Relaxed structures from a DFT study of CNC(CH2)NC adsorbed on Rh(111)

They can include metastable forms and reference structures, such as a clean host or a free molecule. Learned potentials proposed many of the starting structures, and made any amorphous part.

A slab (C4H2N2Rh64), relaxed in rev-vdW-DF2 with the first 32 atoms held:
72
Lattice="10.7803 0 0 -5.3901 9.336 0 0 0 25" pbc="T T F"
Rh 0 1.556 6
Rh 2.695 1.556 6
Rh 5.39 1.556 6
Rh 8.085 1.556 6
Rh -1.347 3.89 6
Rh 1.347 3.89 6
Rh 4.043 3.89 6
Rh 6.738 3.89 6
Rh -2.695 6.224 6
Rh 0 6.224 6
Rh 2.695 6.224 6
Rh 5.39 6.224 6
Rh -4.043 8.558 6
Rh -1.348 8.558 6
Rh 1.348 8.558 6
Rh 4.043 8.558 6
Rh 1.347 0.778 8.2
Rh 4.043 0.778 8.2
Rh 6.738 0.778 8.2
Rh 9.433 0.778 8.2
Rh 0 3.112 8.2
Rh 2.695 3.112 8.2
Rh 5.39 3.112 8.2
Rh 8.085 3.112 8.2
Rh -1.347 5.446 8.2
Rh 1.347 5.446 8.2
Rh 4.043 5.446 8.2
Rh 6.738 5.446 8.2
Rh -2.695 7.78 8.2
Rh 0 7.78 8.2
Rh 2.695 7.78 8.2
Rh 5.39 7.78 8.2
Rh 5.39 0 10.355
Rh 8.081 0.004 10.363
Rh 10.772 0.003 10.364
Rh 1.339 2.339 10.361
Rh 4.045 2.333 10.361
Rh 6.739 2.328 10.368
Rh 9.426 2.332 10.374
Rh -2.694 4.667 10.365
Rh -0.001 4.675 10.374
Rh 2.689 4.673 10.364
Rh 5.388 4.668 10.365
Rh -4.043 7.003 10.365
Rh -1.341 7.004 10.368
Rh 1.342 7.004 10.363
Rh 4.032 7.008 10.364
Rh -2.693 9.334 10.361
Rh 0.026 1.571 12.524
Rh 2.692 1.558 12.523
Rh 5.358 1.574 12.524
Rh -1.36 3.897 12.537
Rh 1.348 3.86 12.524
Rh 4.046 3.886 12.531
Rh 6.741 3.888 12.533
Rh -2.692 6.222 12.533
Rh 5.395 6.221 12.526
Rh -4.037 8.557 12.531
Rh -1.379 8.577 12.524
Rh 2.729 6.177 12.589
Rh 1.317 8.576 12.593
Rh 4.1 8.552 12.589
Rh 8.084 1.576 12.655
Rh -0.018 6.215 12.655
C 8.095 0.006 13.925
C 1.347 6.991 13.924
N 1.582 7.027 15.166
N 2.791 9.119 15.166
C 2.233 8.046 15.854
C 2.335 7.987 17.21
H 1.903 7.149 17.749
H 2.846 8.781 17.748

A slab (C4H2N2Rh64), relaxed in rev-vdW-DF2 with the first 32 atoms held:
72
Lattice="10.7803 0 0 -5.3901 9.336 0 0 0 25" pbc="T T F"
Rh 0 1.556 6
Rh 2.695 1.556 6
Rh 5.39 1.556 6
Rh 8.085 1.556 6
Rh -1.347 3.89 6
Rh 1.347 3.89 6
Rh 4.043 3.89 6
Rh 6.738 3.89 6
Rh -2.695 6.224 6
Rh 0 6.224 6
Rh 2.695 6.224 6
Rh 5.39 6.224 6
Rh -4.043 8.558 6
Rh -1.348 8.558 6
Rh 1.348 8.558 6
Rh 4.043 8.558 6
Rh 1.347 0.778 8.2
Rh 4.043 0.778 8.2
Rh 6.738 0.778 8.2
Rh 9.433 0.778 8.2
Rh 0 3.112 8.2
Rh 2.695 3.112 8.2
Rh 5.39 3.112 8.2
Rh 8.085 3.112 8.2
Rh -1.347 5.446 8.2
Rh 1.347 5.446 8.2
Rh 4.043 5.446 8.2
Rh 6.738 5.446 8.2
Rh -2.695 7.78 8.2
Rh 0 7.78 8.2
Rh 2.695 7.78 8.2
Rh 5.39 7.78 8.2
Rh 4.044 7.005 10.347
Rh -0.003 0.018 10.382
Rh 2.694 0.004 10.369
Rh 5.379 0.018 10.388
Rh 8.08 0.007 10.361
Rh -1.345 2.349 10.352
Rh 1.344 2.333 10.371
Rh 4.048 2.324 10.393
Rh 6.734 2.334 10.379
Rh -2.688 4.673 10.352
Rh -0.008 4.664 10.371
Rh 2.684 4.657 10.356
Rh 5.393 4.662 10.355
Rh -4.036 7 10.383
Rh -1.353 7.003 10.374
Rh 1.324 7.005 10.354
Rh 8.037 1.462 12.52
Rh 1.37 3.909 12.531
Rh 3.994 3.905 12.524
Rh 6.622 3.912 12.516
Rh 0.021 6.244 12.53
Rh 2.678 6.227 12.516
Rh 5.335 6.251 12.518
Rh 1.329 8.525 12.519
Rh 4.036 8.517 12.515
Rh -4.05 8.562 12.547
Rh -1.37 8.563 12.545
Rh 2.676 1.551 12.555
Rh 0.017 1.534 12.68
Rh -1.305 3.921 12.653
Rh -2.716 6.261 12.684
Rh 5.376 1.554 12.762
C 9.397 2.33 13.84
C 8.062 4.649 13.841
N 8.404 1.897 14.628
N 7.189 4.01 14.628
C 7.225 2.625 14.726
C 5.969 1.905 14.846
H 6.07 0.897 15.264
H 5.152 2.501 15.265

A slab (C4H2N2Rh64), relaxed in rev-vdW-DF2 with the first 32 atoms held:
72
Lattice="10.7803 0 0 -5.3901 9.336 0 0 0 25" pbc="T T F"
Rh 0 1.556 6
Rh 2.695 1.556 6
Rh 5.39 1.556 6
Rh 8.085 1.556 6
Rh -1.347 3.89 6
Rh 1.347 3.89 6
Rh 4.043 3.89 6
Rh 6.738 3.89 6
Rh -2.695 6.224 6
Rh 0 6.224 6
Rh 2.695 6.224 6
Rh 5.39 6.224 6
Rh -4.043 8.558 6
Rh -1.348 8.558 6
Rh 1.348 8.558 6
Rh 4.043 8.558 6
Rh 1.347 0.778 8.2
Rh 4.043 0.778 8.2
Rh 6.738 0.778 8.2
Rh 9.433 0.778 8.2
Rh 0 3.112 8.2
Rh 2.695 3.112 8.2
Rh 5.39 3.112 8.2
Rh 8.085 3.112 8.2
Rh -1.347 5.446 8.2
Rh 1.347 5.446 8.2
Rh 4.043 5.446 8.2
Rh 6.738 5.446 8.2
Rh -2.695 7.78 8.2
Rh 0 7.78 8.2
Rh 2.695 7.78 8.2
Rh 5.39 7.78 8.2
Rh -0.003 0.006 10.36
Rh 2.698 0.007 10.379
Rh 8.072 0.008 10.365
Rh 1.342 2.34 10.356
Rh 4.041 2.335 10.366
Rh 6.737 2.345 10.357
Rh 9.423 2.344 10.364
Rh -0.011 4.675 10.368
Rh 2.688 4.67 10.356
Rh 5.385 4.662 10.379
Rh 8.08 4.674 10.365
Rh -1.355 7.003 10.365
Rh 1.334 7.006 10.364
Rh 4.036 7.002 10.36
Rh 6.734 7.004 10.368
Rh -0.01 9.331 10.358
Rh 8.102 1.544 12.53
Rh -0.015 1.566 12.526
Rh -1.369 3.897 12.533
Rh 1.335 3.897 12.522
Rh -2.709 6.232 12.526
Rh -0.017 6.239 12.533
Rh 2.679 6.232 12.526
Rh 5.377 6.261 12.533
Rh 1.366 8.55 12.53
Rh -4.081 8.551 12.533
Rh 4.032 8.564 12.522
Rh 2.626 1.567 12.601
Rh 5.397 1.552 12.598
Rh 3.998 3.944 12.602
Rh 6.728 3.894 12.646
Rh -1.356 8.565 12.646
C 4.037 0.768 13.955
C 5.397 3.122 13.956
N 3.949 0.995 15.193
N 5.157 3.084 15.193
C 4.504 2.067 15.885
C 4.399 2.13 17.239
H 3.886 1.338 17.78
H 4.831 2.97 17.775

A slab (C4H2N2Rh64), relaxed in rev-vdW-DF2 with the first 32 atoms held:
72
Lattice="10.7803 0 0 -5.3901 9.336 0 0 0 25" pbc="T T F"
Rh 0 1.556 6
Rh 2.695 1.556 6
Rh 5.39 1.556 6
Rh 8.085 1.556 6
Rh -1.347 3.89 6
Rh 1.347 3.89 6
Rh 4.043 3.89 6
Rh 6.738 3.89 6
Rh -2.695 6.224 6
Rh 0 6.224 6
Rh 2.695 6.224 6
Rh 5.39 6.224 6
Rh -4.043 8.558 6
Rh -1.348 8.558 6
Rh 1.348 8.558 6
Rh 4.043 8.558 6
Rh 1.347 0.778 8.2
Rh 4.043 0.778 8.2
Rh 6.738 0.778 8.2
Rh 9.433 0.778 8.2
Rh 0 3.112 8.2
Rh 2.695 3.112 8.2
Rh 5.39 3.112 8.2
Rh 8.085 3.112 8.2
Rh -1.347 5.446 8.2
Rh 1.347 5.446 8.2
Rh 4.043 5.446 8.2
Rh 6.738 5.446 8.2
Rh -2.695 7.78 8.2
Rh 0 7.78 8.2
Rh 2.695 7.78 8.2
Rh 5.39 7.78 8.2
Rh 2.692 0.002 10.347
Rh -0.001 0.004 10.36
Rh 5.384 0.005 10.36
Rh 8.08 0.005 10.359
Rh 1.34 2.328 10.375
Rh 4.039 2.329 10.376
Rh 6.731 2.331 10.379
Rh 9.431 2.332 10.377
Rh -2.698 4.671 10.393
Rh -0.01 4.662 10.362
Rh 2.691 4.662 10.363
Rh 5.392 4.659 10.36
Rh -4.033 6.996 10.387
Rh -1.365 6.995 10.384
Rh 1.333 7.006 10.36
Rh 4.047 7.006 10.36
Rh 8.079 1.555 12.538
Rh -1.347 3.884 12.547
Rh 1.335 3.949 12.539
Rh 4.032 3.944 12.534
Rh 6.722 3.887 12.538
Rh 0.013 6.203 12.526
Rh 2.692 6.231 12.523
Rh 5.369 6.202 12.523
Rh -4.113 8.489 12.526
Rh -1.285 8.488 12.523
Rh 1.383 8.552 12.525
Rh 3.993 8.558 12.523
Rh -0.023 1.592 12.688
Rh 2.684 1.647 12.684
Rh 5.392 1.584 12.683
Rh -2.703 6.238 12.743
C 1.344 0.785 13.872
C 4.019 0.782 13.871
N -3.931 9.029 14.631
N -1.49 9.027 14.629
C -2.711 8.364 14.718
C -2.711 6.918 14.835
H -3.636 6.501 15.245
H -1.786 6.501 15.248
